Relaxed surfaces of Tl3Lu3WO12 (R3)

Miller indices refer to the conventional cell with roughly a = 9.7 Å, c = 9.3 Å. A slab's termination, or an adsorbate's site, needn't be the most stable one. Unless it was free, the lattice is the bulk crystal's, which may come from another functional.

A (0001) slab (12 Lu, 48 O, 12 Tl and 4 W atoms), relaxed in r2SCAN with the first 32 atoms held:
76
Lattice="9.6691 0 0 4.8346 8.3737 0 0 0 26.7203" pbc="T T F"
O 6.107 1.175 11.408
O 2.799 2.498 11.408
O 5.598 4.701 11.408
Lu 4.043 0.551 11.742
Lu 7.171 3.226 11.742
Lu 3.29 4.597 11.742
W 9.669 5.582 11.816
Tl 10.534 2.06 12.058
Tl 6.186 6.595 12.058
Tl 12.287 8.093 12.058
O 2.051 0.087 12.602
O 8.568 1.733 12.602
O 3.884 6.554 12.602
O 10.831 4.469 12.872
O 8.124 5.133 12.872
O 10.052 7.145 12.872
O 4.192 1.323 13.848
O 6.428 2.969 13.848
O 3.884 4.082 13.848
O 10.433 1.91 14.522
O 6.107 6.757 14.522
O 12.468 8.08 14.522
Lu 2.336 0.435 14.856
Lu 8.124 1.806 14.856
W 4.835 2.791 14.93
Lu 4.043 6.133 14.856
Tl 11.02 3.803 15.172
Tl 7.453 5.302 15.172
Tl 10.534 7.642 15.172
O 8.719 3.763 15.716
O 11.72 5.669 15.716
O 8.568 7.315 15.716
O 1.624 0.16 7.669
O 8.718 1.327 7.669
O 4.161 6.887 7.669
O 10.971 4.082 8.229
O 7.719 5.206 8.229
O 10.318 7.46 8.229
W 0 0 8.504
Lu 8.953 3.318 8.693
Lu 11.988 6.095 8.693
Lu 8.066 7.335 8.693
Tl 6.226 0.895 9.028
Tl 2.497 2.534 9.028
Tl 5.781 4.944 9.028
O 3.845 1 9.425
O 6.881 2.83 9.425
O 3.778 4.544 9.425
O 10.105 1.602 9.772
O 6.004 7.195 9.772
O 12.898 7.95 9.772
O 9.02 4.113 10.732
O 11.266 5.756 10.732
O 8.72 6.879 10.732
O 5.924 1.599 15.969
O 3.257 2.443 15.969
O 5.322 4.331 15.969
O 1.6 0.208 16.89
O 8.689 1.282 16.89
O 4.214 6.885 16.89
Lu 8.844 3.196 17.91
O 10.904 4.066 17.87
O 7.738 5.271 17.87
Lu 12.149 6.061 17.91
O 10.365 7.41 17.87
Lu 8.015 7.491 17.91
W 0 0 18.127
Tl 6.12 0.984 18.335
Tl 2.627 2.581 18.335
Tl 5.756 4.808 18.335
O 3.826 1.016 18.804
O 6.876 2.805 18.804
O 3.801 4.552 18.804
O 10.034 1.59 19.004
O 6.029 7.262 19.004
O 12.944 7.895 19.004
